Relaxed structures from a DFT study of atomic Cl adsorbed on α-quartz SiO2(0001) with 9.7 geminal silanols per nm²

They can include metastable forms and reference structures, such as a clean host or a free molecule. Learned potentials proposed many of the starting structures, and made any amorphous part.

A slab (ClH28O84Si35, net moment 1 μB), relaxed in r2SCAN+rVV10 with the first 56 atoms held:
148
Lattice="12.8783 0 0 -6.4392 11.153 0 0 0 26" pbc="T T F"
O 4.898 0.035 5
H 0.004 0.703 5.009
O 0.299 1.628 5
H 8.283 2.296 5.009
O 8.578 3.221 5
H 3.683 3.89 5.009
O 3.978 4.815 5
H -0.916 5.483 5.009
O -0.621 6.408 5
H 7.363 7.076 5.009
O 7.658 8.001 5
H 2.764 8.669 5.009
O 3.058 9.595 5
H -1.836 10.263 5.009
H 6.634 0.006 5.192
H 2.035 1.599 5.192
H 10.314 3.192 5.192
H 5.714 4.786 5.192
H 1.115 6.379 5.192
H -3.485 7.972 5.192
H 4.794 9.565 5.192
O 7.541 0.274 5.441
O 2.942 1.867 5.441
O -1.658 3.46 5.441
O 6.621 5.053 5.441
O 2.022 6.647 5.441
O -2.578 8.24 5.441
O 5.701 9.833 5.441
Si 4.106 0.968 6.098
Si -0.493 2.562 6.098
Si 7.786 4.155 6.098
Si 3.187 5.748 6.098
Si -1.413 7.341 6.098
Si 6.866 8.935 6.098
Si 2.267 10.528 6.098
O 9.677 0.513 6.697
O 5.077 2.107 6.697
O 0.478 3.7 6.697
O 8.757 5.293 6.697
O 4.157 6.887 6.697
O -0.442 8.48 6.697
O -5.042 10.073 6.697
O -0.869 1.538 7.291
O 7.41 3.131 7.291
O 2.81 4.724 7.291
O -1.789 6.317 7.291
O 6.49 7.911 7.291
O 1.891 9.504 7.291
O -2.709 11.097 7.291
Si 10.744 0.739 7.89
Si 6.144 2.333 7.89
Si 1.545 3.926 7.89
Si -3.054 5.519 7.89
Si 5.224 7.113 7.89
Si 0.625 8.706 7.89
Si -3.974 10.299 7.89
O 6.62 0.914 8.485
O 2.02 2.507 8.486
O 10.295 4.099 8.487
O 5.698 5.694 8.485
O 1.095 7.284 8.48
O -3.501 8.88 8.486
O 4.775 10.471 8.483
O 10.066 1.572 9.096
O 5.465 3.167 9.095
O 0.866 4.762 9.095
O 9.146 6.354 9.095
O 4.542 7.946 9.094
O -0.047 9.542 9.099
O -4.652 11.135 9.095
Si 1.751 1.476 9.7
Si 10.024 3.066 9.7
Si 5.427 4.662 9.699
Si 0.828 6.257 9.698
Si -3.772 7.847 9.699
Si 4.5 9.44 9.696
Si -0.084 11.037 9.702
O 4.903 0.094 10.378
O 0.299 1.687 10.377
O 8.571 3.269 10.374
O 3.975 4.872 10.375
O -0.621 6.471 10.379
O 7.652 8.054 10.371
O 3.049 9.646 10.374
O 7.498 0.125 10.82
O 2.895 1.71 10.819
O -1.713 3.301 10.821
O 6.57 4.896 10.818
O 1.975 6.502 10.81
O -2.632 8.084 10.822
O 5.642 9.675 10.816
Si 4.191 1.03 11.489
Si -0.409 2.628 11.485
Si 7.866 4.211 11.484
Si 3.271 5.821 11.48
Si -1.334 7.405 11.492
Si 6.941 8.995 11.477
Si 2.352 10.588 11.489
O 9.875 0.515 11.997
O 5.253 2.122 12.01
O 0.653 3.733 11.983
O 8.94 5.305 11.983
O 4.344 6.913 11.982
O -0.273 8.505 12.005
O -4.873 10.102 11.972
O 3.736 0.183 12.791
O -0.85 1.796 12.8
O 7.418 3.387 12.799
O 2.814 5.001 12.795
O -1.783 6.566 12.798
O 6.503 8.172 12.797
O 1.896 9.761 12.8
Si 10.787 0.882 13.288
Si 6.172 2.482 13.299
Si 1.567 4.092 13.275
Si -3.029 5.655 13.28
Si 5.253 7.264 13.28
Si 0.647 8.858 13.294
Si -3.934 10.407 13.256
O -3.216 9.14 13.939
O 6.92 1.233 14.003
O 2.323 2.839 13.967
O -2.284 4.404 13.985
O 5.993 6.012 13.987
O 1.39 7.604 13.995
O 5.1 10.789 14.003
H 6.505 0.373 14.215
H 1.893 2.01 14.231
H 10.186 3.539 14.185
H 5.583 5.145 14.185
H 0.978 6.74 14.193
H -3.632 8.28 14.153
H 4.683 9.924 14.192
O 1.558 0.145 14.277
H 8.904 1.575 14.293
O 9.858 1.772 14.298
H 4.312 3.168 14.345
O 5.26 3.388 14.308
H -0.313 4.775 14.285
O 0.641 4.972 14.294
H 7.966 6.345 14.286
O 8.92 6.543 14.292
H 3.378 7.967 14.289
O 4.331 8.164 14.289
H -1.209 9.564 14.344
O -0.258 9.76 14.313
H -5.826 11.055 14.36
Cl 2.988 0.422 16.337

A slab (ClH28O84Si35, net moment 1 μB), relaxed in r2SCAN+rVV10 with the first 56 atoms held:
148
Lattice="12.8783 0 0 -6.4392 11.153 0 0 0 26" pbc="T T F"
O 4.898 0.035 5
H 0.004 0.703 5.009
O 0.299 1.628 5
H 8.283 2.296 5.009
O 8.578 3.221 5
H 3.683 3.89 5.009
O 3.978 4.815 5
H -0.916 5.483 5.009
O -0.621 6.408 5
H 7.363 7.076 5.009
O 7.658 8.001 5
H 2.764 8.669 5.009
O 3.058 9.595 5
H -1.836 10.263 5.009
H 6.634 0.006 5.192
H 2.035 1.599 5.192
H 10.314 3.192 5.192
H 5.714 4.786 5.192
H 1.115 6.379 5.192
H -3.485 7.972 5.192
H 4.794 9.565 5.192
O 7.541 0.274 5.441
O 2.942 1.867 5.441
O -1.658 3.46 5.441
O 6.621 5.053 5.441
O 2.022 6.647 5.441
O -2.578 8.24 5.441
O 5.701 9.833 5.441
Si 4.106 0.968 6.098
Si -0.493 2.562 6.098
Si 7.786 4.155 6.098
Si 3.187 5.748 6.098
Si -1.413 7.341 6.098
Si 6.866 8.935 6.098
Si 2.267 10.528 6.098
O 9.677 0.513 6.697
O 5.077 2.107 6.697
O 0.478 3.7 6.697
O 8.757 5.293 6.697
O 4.157 6.887 6.697
O -0.442 8.48 6.697
O -5.042 10.073 6.697
O -0.869 1.538 7.291
O 7.41 3.131 7.291
O 2.81 4.724 7.291
O -1.789 6.317 7.291
O 6.49 7.911 7.291
O 1.891 9.504 7.291
O -2.709 11.097 7.291
Si 10.744 0.739 7.89
Si 6.144 2.333 7.89
Si 1.545 3.926 7.89
Si -3.054 5.519 7.89
Si 5.224 7.113 7.89
Si 0.625 8.706 7.89
Si -3.974 10.299 7.89
O 6.622 0.916 8.489
O 2.024 2.507 8.482
O 10.296 4.098 8.482
O 5.686 5.693 8.493
O 1.099 7.284 8.479
O -3.503 8.877 8.48
O 4.779 10.474 8.488
O 10.063 1.572 9.095
O 5.464 3.169 9.096
O 0.867 4.76 9.096
O 9.144 6.353 9.095
O 4.547 7.95 9.095
O -0.049 9.541 9.096
O -4.65 11.132 9.096
Si 1.752 1.474 9.695
Si 10.023 3.067 9.695
Si 5.424 4.66 9.708
Si 0.83 6.256 9.695
Si -3.774 7.849 9.696
Si 4.509 9.443 9.703
Si -0.086 11.036 9.702
O 4.898 0.092 10.371
O 0.294 1.684 10.357
O 8.572 3.276 10.371
O 3.977 4.861 10.402
O -0.621 6.468 10.37
O 7.656 8.062 10.376
O 3.059 9.652 10.382
O 7.492 0.114 10.826
O 2.89 1.708 10.819
O -1.711 3.305 10.813
O 6.574 4.901 10.82
O 1.976 6.498 10.809
O -2.63 8.088 10.812
O 5.651 9.679 10.822
Si 4.19 1.028 11.485
Si -0.414 2.617 11.47
Si 7.872 4.217 11.485
Si 3.26 5.814 11.496
Si -1.33 7.413 11.475
Si 6.949 9 11.49
Si 2.352 10.588 11.496
O 9.856 0.527 12.012
O 5.26 2.125 11.987
O 0.658 3.719 11.969
O 8.948 5.308 11.987
O 4.331 6.903 12.008
O -0.265 8.513 11.977
O -4.865 10.097 12.001
O 3.751 0.188 12.793
O -0.849 1.784 12.78
O 7.423 3.387 12.796
O 2.776 5.007 12.814
O -1.769 6.583 12.791
O 6.503 8.162 12.798
O 1.9 9.747 12.803
Si 10.782 0.893 13.295
Si 6.172 2.482 13.28
Si 1.578 4.022 13.266
Si -3.01 5.662 13.275
Si 5.257 7.258 13.293
Si 0.638 8.857 13.279
Si -3.939 10.441 13.288
O 2.385 2.782 13.908
O 6.911 1.23 13.989
O -2.228 4.417 13.953
O 6 6.006 13.997
O 1.37 7.588 13.979
O -3.189 9.18 13.974
O 5.082 10.798 14.009
H 6.495 0.37 14.193
H 1.96 1.956 14.217
H 10.258 3.556 14.205
H -0.375 4.681 14.196
H 5.591 5.138 14.189
H -3.603 8.322 14.189
H 4.672 9.933 14.205
H 0.647 0.01 14.337
O 1.605 0.178 14.323
H 8.912 1.62 14.288
O 9.867 1.807 14.296
H 4.295 3.179 14.278
O 5.249 3.382 14.286
O 0.59 4.804 14.342
H 7.991 6.342 14.293
O 8.945 6.534 14.304
H 0.919 6.779 14.261
H 3.391 7.962 14.308
O 4.343 8.157 14.309
H -1.241 9.55 14.28
O -0.285 9.741 14.297
Cl 0.013 3.065 16.145

A slab (ClH28O84Si35, net moment 1 μB), relaxed in r2SCAN+rVV10 with the first 56 atoms held:
148
Lattice="12.8783 0 0 -6.4392 11.153 0 0 0 26" pbc="T T F"
O 4.898 0.035 5
H 0.004 0.703 5.009
O 0.299 1.628 5
H 8.283 2.296 5.009
O 8.578 3.221 5
H 3.683 3.89 5.009
O 3.978 4.815 5
H -0.916 5.483 5.009
O -0.621 6.408 5
H 7.363 7.076 5.009
O 7.658 8.001 5
H 2.764 8.669 5.009
O 3.058 9.595 5
H -1.836 10.263 5.009
H 6.634 0.006 5.192
H 2.035 1.599 5.192
H 10.314 3.192 5.192
H 5.714 4.786 5.192
H 1.115 6.379 5.192
H -3.485 7.972 5.192
H 4.794 9.565 5.192
O 7.541 0.274 5.441
O 2.942 1.867 5.441
O -1.658 3.46 5.441
O 6.621 5.053 5.441
O 2.022 6.647 5.441
O -2.578 8.24 5.441
O 5.701 9.833 5.441
Si 4.106 0.968 6.098
Si -0.493 2.562 6.098
Si 7.786 4.155 6.098
Si 3.187 5.748 6.098
Si -1.413 7.341 6.098
Si 6.866 8.935 6.098
Si 2.267 10.528 6.098
O 9.677 0.513 6.697
O 5.077 2.107 6.697
O 0.478 3.7 6.697
O 8.757 5.293 6.697
O 4.157 6.887 6.697
O -0.442 8.48 6.697
O -5.042 10.073 6.697
O -0.869 1.538 7.291
O 7.41 3.131 7.291
O 2.81 4.724 7.291
O -1.789 6.317 7.291
O 6.49 7.911 7.291
O 1.891 9.504 7.291
O -2.709 11.097 7.291
Si 10.744 0.739 7.89
Si 6.144 2.333 7.89
Si 1.545 3.926 7.89
Si -3.054 5.519 7.89
Si 5.224 7.113 7.89
Si 0.625 8.706 7.89
Si -3.974 10.299 7.89
O 6.653 0.912 8.451
O 2.029 2.513 8.498
O 10.299 4.099 8.483
O 5.676 5.687 8.491
O 1.105 7.296 8.505
O -3.509 8.879 8.488
O 4.794 10.481 8.493
O 10.035 1.567 9.077
O 5.466 3.155 9.104
O 0.855 4.763 9.085
O 9.142 6.362 9.096
O 4.557 7.954 9.099
O -0.07 9.545 9.083
O -4.645 11.138 9.101
Si 1.736 1.479 9.706
Si 9.983 3.058 9.678
Si 5.403 4.652 9.702
Si 0.817 6.25 9.703
Si -3.774 7.855 9.71
Si 4.515 9.449 9.705
Si -0.094 11.047 9.664
O 4.886 0.172 10.288
O 0.268 1.692 10.344
O 8.514 3.286 10.306
O 3.941 4.829 10.368
O -0.64 6.462 10.364
O 7.672 8.091 10.419
O 3.053 9.664 10.359
O 7.457 0.108 10.813
O -1.787 3.262 10.832
O 6.531 4.9 10.834
O 1.946 6.451 10.846
O -2.623 8.099 10.821
O 5.646 9.681 10.838
O 2.85 1.705 10.863
Si 4.186 1.029 11.463
Si -0.474 2.587 11.469
Si 7.842 4.201 11.456
Si 3.233 5.739 11.504
Si -1.337 7.395 11.486
Si 6.923 8.993 11.54
Si 2.333 10.601 11.466
O 9.8 0.581 11.957
O 0.539 3.744 11.957
O 8.924 5.28 11.967
O 4.305 6.81 12.035
O -0.261 8.476 12.003
O 5.209 2.129 12.053
O -4.919 10.091 12.123
O 3.812 0.063 12.697
O -0.867 1.718 12.769
O 7.427 3.334 12.752
O 2.761 4.866 12.791
O -1.799 6.547 12.781
O 6.451 8.109 12.801
O 1.91 9.749 12.773
Si 10.735 0.848 13.263
Si 6.219 2.413 13.293
Si 1.421 4.092 13.255
Si -3.042 5.63 13.261
Si 5.225 7.194 13.315
Si 0.678 8.835 13.276
Si -3.839 10.348 13.3
O 6.955 1.131 13.936
O 4.93 10.695 13.931
O 1.822 2.694 13.988
O -2.292 4.389 13.975
O 6.018 5.959 14.006
O 1.429 7.583 13.972
O -3.132 9.074 13.975
H 6.54 0.267 14.146
H 1.498 0.941 14.233
H 10.195 3.508 14.157
O 0.568 5.068 14.248
H 0.991 6.727 14.167
H -3.565 8.217 14.177
H 4.498 9.856 14.163
H 8.909 1.581 14.309
O 9.858 1.793 14.28
H -0.383 4.86 14.303
H 5.62 5.112 14.275
H 7.956 6.333 14.27
O 8.912 6.52 14.277
H 3.323 7.851 14.29
O 4.279 8.036 14.343
H -1.175 9.511 14.347
O -0.226 9.718 14.316
O 5.434 3.305 14.424
O 1.822 0.051 14.491
H 2.448 2.696 14.725
H 4.902 2.789 15.046
Cl 3.582 0.972 15.888

A slab (ClH28O84Si35, net moment 1 μB), relaxed in r2SCAN+rVV10 with the first 56 atoms held:
148
Lattice="12.8783 0 0 -6.4392 11.153 0 0 0 26" pbc="T T F"
O 4.9 0.04 5
H 0 0.7 5.01
O 0.3 1.63 5
H 8.28 2.3 5.01
O 8.58 3.22 5
H 3.68 3.89 5.01
O 3.98 4.82 5
H -0.92 5.48 5.01
O -0.62 6.41 5
H 7.36 7.08 5.01
O 7.66 8 5
H 2.76 8.67 5.01
O 3.06 9.6 5
H -1.84 10.26 5.01
H 6.63 0.01 5.19
H 2.04 1.6 5.19
H 10.31 3.19 5.19
H 5.71 4.79 5.19
H 1.12 6.38 5.19
H -3.48 7.97 5.19
H 4.79 9.56 5.19
O 7.54 0.27 5.44
O 2.94 1.87 5.44
O -1.66 3.46 5.44
O 6.62 5.05 5.44
O 2.02 6.65 5.44
O -2.58 8.24 5.44
O 5.7 9.83 5.44
Si 4.11 0.97 6.1
Si -0.49 2.56 6.1
Si 7.79 4.16 6.1
Si 3.19 5.75 6.1
Si -1.41 7.34 6.1
Si 6.87 8.94 6.1
Si 2.27 10.53 6.1
O 9.68 0.51 6.7
O 5.08 2.11 6.7
O 0.48 3.7 6.7
O 8.76 5.29 6.7
O 4.16 6.89 6.7
O -0.44 8.48 6.7
O -5.04 10.07 6.7
O -0.87 1.54 7.29
O 7.41 3.13 7.29
O 2.81 4.72 7.29
O -1.79 6.32 7.29
O 6.49 7.91 7.29
O 1.89 9.5 7.29
O -2.71 11.1 7.29
Si 10.74 0.74 7.89
Si 6.14 2.33 7.89
Si 1.54 3.93 7.89
Si -3.05 5.52 7.89
Si 5.22 7.11 7.89
Si 0.62 8.71 7.89
Si -3.97 10.3 7.89
O 6.615 0.911 8.485
O 2.011 2.509 8.483
O 10.303 4.103 8.489
O 5.689 5.688 8.483
O 1.097 7.292 8.488
O -3.493 8.883 8.487
O 4.774 10.475 8.489
O 10.062 1.577 9.093
O 5.46 3.163 9.096
O 0.869 4.768 9.097
O 9.149 6.357 9.093
O 4.545 7.945 9.096
O -0.059 9.542 9.096
O -4.651 11.137 9.094
Si 1.746 1.479 9.698
Si 10.027 3.069 9.7
Si 5.417 4.657 9.697
Si 0.834 6.261 9.704
Si -3.767 7.851 9.7
Si 4.504 9.439 9.7
Si -0.095 11.036 9.701
O 4.893 0.094 10.377
O 0.297 1.688 10.381
O 8.572 3.279 10.37
O 3.967 4.864 10.375
O -0.618 6.468 10.382
O 7.659 8.063 10.373
O 3.05 9.642 10.375
O 7.488 0.117 10.819
O 2.893 1.724 10.811
O -1.713 3.302 10.823
O 6.56 4.896 10.815
O 1.978 6.499 10.821
O -2.626 8.085 10.822
O 5.645 9.674 10.821
Si 4.188 1.043 11.482
Si -0.414 2.624 11.493
Si 7.859 4.218 11.476
Si 3.27 5.807 11.49
Si -1.33 7.404 11.492
Si 6.95 9.002 11.484
Si 2.346 10.585 11.485
O 9.859 0.525 11.983
O 5.262 2.135 11.985
O 0.647 3.723 12.005
O 8.923 5.325 11.973
O 4.356 6.886 11.997
O -0.268 8.496 12.013
O -4.867 10.107 11.983
O 3.731 0.223 12.796
O -0.864 1.786 12.8
O 7.422 3.394 12.796
O 2.815 4.981 12.801
O -1.786 6.558 12.793
O 6.51 8.168 12.798
O 1.898 9.761 12.801
Si 10.768 0.875 13.281
Si 6.173 2.485 13.281
Si 1.566 4.078 13.294
Si -3.017 5.629 13.257
Si 5.268 7.255 13.287
Si 0.652 8.856 13.3
Si -3.954 10.465 13.276
O -2.299 4.361 13.94
O 6.912 1.234 13.988
O 2.309 2.825 13.997
O 6.02 6.009 14.003
O 1.399 7.607 14.004
O -3.198 9.213 13.967
O 5.073 10.777 13.986
H 6.503 0.367 14.186
H 1.897 1.961 14.195
H 10.163 3.5 14.152
H 5.604 5.144 14.193
H 0.985 6.746 14.215
H -3.628 8.384 14.232
H 4.665 9.911 14.185
O 1.558 0.192 14.295
H 8.884 1.565 14.286
O 9.838 1.763 14.293
H 4.299 3.189 14.292
O 5.252 3.385 14.29
H -0.292 4.784 14.343
O 0.659 4.981 14.313
O 8.914 6.519 14.279
H 3.385 7.948 14.292
O 4.339 8.145 14.296
H -1.207 9.543 14.348
O -0.26 9.763 14.31
H -5.835 11.148 14.285
H 7.969 6.277 14.36
Cl -2.537 6.804 16.339
